Relaxed point defects in NiSi64 (R-3m)

Each is one defect in a periodic cell, named by the atoms that it adds and removes. Nearby atoms may have rearranged, and its site needn't be the most stable one. Unless it was free, the lattice is the bulk crystal's, which may come from another functional.

One interstitial Co atom (CoNiSi64, charge -1), loosely relaxed in r2SCAN:
66
Lattice="-7.7048 4.4484 6.3027 -7.7048 -4.4484 -6.3027 0 -8.8968 6.3027" pbc="T T T"
Si -7.712 -6.669 -3.532
Si -9.636 -3.361 -3.523
Si -5.78 -3.333 -3.52
Si -7.704 -4.447 -2.729
Si -7.738 -11.03 -0.393
Si -9.636 -7.828 -0.385
Si -5.779 -7.787 -0.406
Si -11.55 -4.463 -0.363
Si -7.715 -4.464 -0.374
Si -3.856 -4.456 -0.371
Si -1.983 -1.167 -0.425
Si -13.426 -1.125 -0.374
Si -9.635 -1.112 -0.418
Si -5.773 -1.102 -0.36
Si -9.632 -5.603 0.415
Si -5.786 -5.569 0.406
Si -11.532 -2.239 0.428
Si -7.712 -2.222 0.39
Si -3.873 -2.242 0.44
Si -7.671 -8.817 0.486
Co -9.603 -10.036 0.591
Si -13.486 -5.565 2.746
Si -9.637 1.101 2.746
Si -11.571 -8.891 2.753
Si -7.677 -8.883 2.812
Si -3.867 -8.887 2.752
Si -9.627 -5.572 2.777
Si -5.776 -5.57 2.766
Si -1.926 -5.555 2.758
Si -11.551 -2.225 2.787
Si -7.713 -2.224 2.754
Si -3.845 -2.228 2.793
Si -5.767 1.112 2.774
Si -9.631 -10.009 3.51
Si -13.491 -3.339 3.54
Si -5.786 -3.337 3.545
Si -7.705 0.007 3.543
Si -5.765 -10.01 3.587
Si -11.563 -6.67 3.556
Si -7.698 -6.659 3.594
Si -3.847 -6.665 3.558
Si -9.626 -3.344 3.571
Si -1.919 -3.338 3.572
Si -11.559 0.007 3.571
Si -3.852 0.001 3.586
Si -11.572 -6.681 5.911
Si -7.689 -6.668 5.949
Si -3.813 -6.663 5.906
Si -9.629 -3.341 5.935
Si -5.794 -3.333 5.905
Si -7.703 0.018 5.901
Si -1.939 -7.851 6.749
Si -9.634 -7.787 6.69
Si -5.739 -7.762 6.721
Si -13.506 -7.747 6.733
Si -11.567 -4.453 6.698
Si -7.703 -4.445 6.738
Si -3.901 -4.422 6.719
Si -9.623 -1.101 6.705
Si -5.784 -1.108 6.695
Si -7.706 2.23 6.723
Si -7.702 -4.439 9.109
Si -9.655 -5.566 9.83
Si -5.763 -5.562 9.877
Si -7.703 -2.196 9.865
Ni -7.721 -4.417 12.18

One interstitial Co atom (CoNiSi64, atomic moments summing to 1.1 μB), loosely relaxed in r2SCAN:
66
Lattice="-7.7048 4.4484 6.3027 -7.7048 -4.4484 -6.3027 0 -8.8968 6.3027" pbc="T T T"
Si -7.705 -6.691 -3.527
Si -9.628 -3.382 -3.506
Si -5.768 -3.345 -3.51
Si -7.691 -4.467 -2.736
Si -7.715 -11.026 -0.395
Si -9.642 -7.786 -0.382
Si -5.756 -7.759 -0.394
Si -7.704 -4.455 -0.381
Si -11.557 -4.447 -0.365
Si -3.845 -4.439 -0.371
Si -1.966 -1.161 -0.421
Si -13.438 -1.137 -0.407
Si -9.628 -1.106 -0.382
Si -5.771 -1.106 -0.369
Si -7.661 -8.816 0.439
Si -9.629 -5.566 0.415
Si -5.776 -5.543 0.411
Si -11.542 -2.223 0.43
Si -7.703 -2.222 0.397
Si -3.866 -2.226 0.445
Co -9.655 -9.99 0.781
Si -11.536 -8.92 2.726
Si -3.857 -8.903 2.748
Si -1.926 -5.559 2.75
Si -9.638 1.1 2.747
Si -7.675 -8.904 2.795
Si -13.485 -5.565 2.753
Si -9.626 -5.567 2.771
Si -5.771 -5.571 2.766
Si -11.551 -2.225 2.787
Si -7.712 -2.228 2.758
Si -3.842 -2.233 2.797
Si -5.77 1.095 2.764
Si -11.556 -6.687 3.523
Si -3.843 -6.678 3.541
Si -5.786 -3.337 3.543
Si -7.708 0.002 3.536
Si -9.615 -10.032 3.553
Si -5.76 -10.02 3.58
Si -7.701 -6.668 3.568
Si -13.481 -3.34 3.554
Si -9.628 -3.34 3.566
Si -1.92 -3.349 3.572
Si -11.55 0.002 3.575
Si -3.857 -0.008 3.585
Si -11.577 -6.685 5.885
Si -7.705 -6.673 5.929
Si -3.852 -6.679 5.893
Si -9.638 -3.339 5.926
Si -5.835 -3.308 5.899
Si -7.713 0.01 5.893
Si -3.924 -4.405 6.644
Si -13.485 -7.757 6.749
Si -9.646 -7.776 6.692
Si -5.77 -7.774 6.716
Si -11.564 -4.459 6.693
Si -7.722 -4.446 6.724
Si -9.628 -1.104 6.7
Si -5.79 -1.09 6.701
Si -7.7 2.211 6.726
Si -1.954 -7.811 6.752
Si -7.697 -4.443 9.091
Si -9.642 -5.571 9.832
Si -5.754 -5.577 9.839
Si -7.709 -2.2 9.855
Ni -7.716 -4.402 12.31

One interstitial Co atom (CoNiSi64, charge +2, atomic moments summing to 1.3 μB), loosely relaxed in r2SCAN:
66
Lattice="-7.7048 4.4484 6.3027 -7.7048 -4.4484 -6.3027 0 -8.8968 6.3027" pbc="T T T"
Ni -7.705 -4.4 -5.976
Si -7.706 -6.686 -3.551
Si -9.707 -3.346 -3.501
Si -5.703 -3.346 -3.502
Si -7.705 -4.45 -2.783
Si -7.704 -11.116 -0.468
Si -9.634 -7.788 -0.39
Si -5.777 -7.787 -0.389
Si -11.566 -4.459 -0.366
Si -3.843 -4.459 -0.365
Si -7.706 -4.429 -0.414
Si -13.461 -1.124 -0.434
Si -9.637 -1.113 -0.386
Si -5.774 -1.113 -0.387
Si -1.949 -1.124 -0.434
Si -7.705 -8.903 0.409
Si -9.619 -5.557 0.387
Si -5.791 -5.556 0.386
Si -11.563 -2.236 0.421
Si -7.705 -2.22 0.393
Si -3.848 -2.235 0.421
Co -7.706 -11.163 1.917
Si -11.561 -8.894 2.725
Si -3.849 -8.894 2.725
Si -13.488 -5.554 2.738
Si -1.922 -5.554 2.738
Si -9.631 -5.547 2.74
Si -5.779 -5.546 2.74
Si -7.706 -2.223 2.743
Si -9.632 1.116 2.739
Si -5.779 1.116 2.739
Si -7.706 -8.857 2.786
Si -11.567 -2.228 2.773
Si -3.844 -2.228 2.773
Si -11.561 -6.671 3.509
Si -3.849 -6.671 3.509
Si -9.626 -3.33 3.542
Si -5.785 -3.33 3.541
Si -7.706 0.002 3.507
Si -9.644 -9.99 3.557
Si -5.767 -9.99 3.556
Si -7.705 -6.628 3.563
Si -13.489 -3.345 3.559
Si -1.922 -3.346 3.558
Si -11.505 -0.024 3.595
Si -3.905 -0.024 3.594
Si -7.705 -6.667 5.915
Si -11.536 -6.623 5.858
Si -3.874 -6.623 5.858
Si -9.621 -3.329 5.893
Si -5.789 -3.329 5.893
Si -7.705 -0.021 5.856
Si -13.375 -7.795 6.749
Si -9.644 -7.787 6.689
Si -5.766 -7.788 6.689
Si -2.035 -7.794 6.749
Si -11.547 -4.424 6.682
Si -7.705 -4.441 6.685
Si -3.864 -4.424 6.682
Si -9.616 -1.113 6.693
Si -5.794 -1.113 6.693
Si -7.706 2.165 6.704
Si -7.706 -4.465 9.039
Si -9.639 -5.561 9.824
Si -5.772 -5.56 9.824
Si -7.705 -2.238 9.797
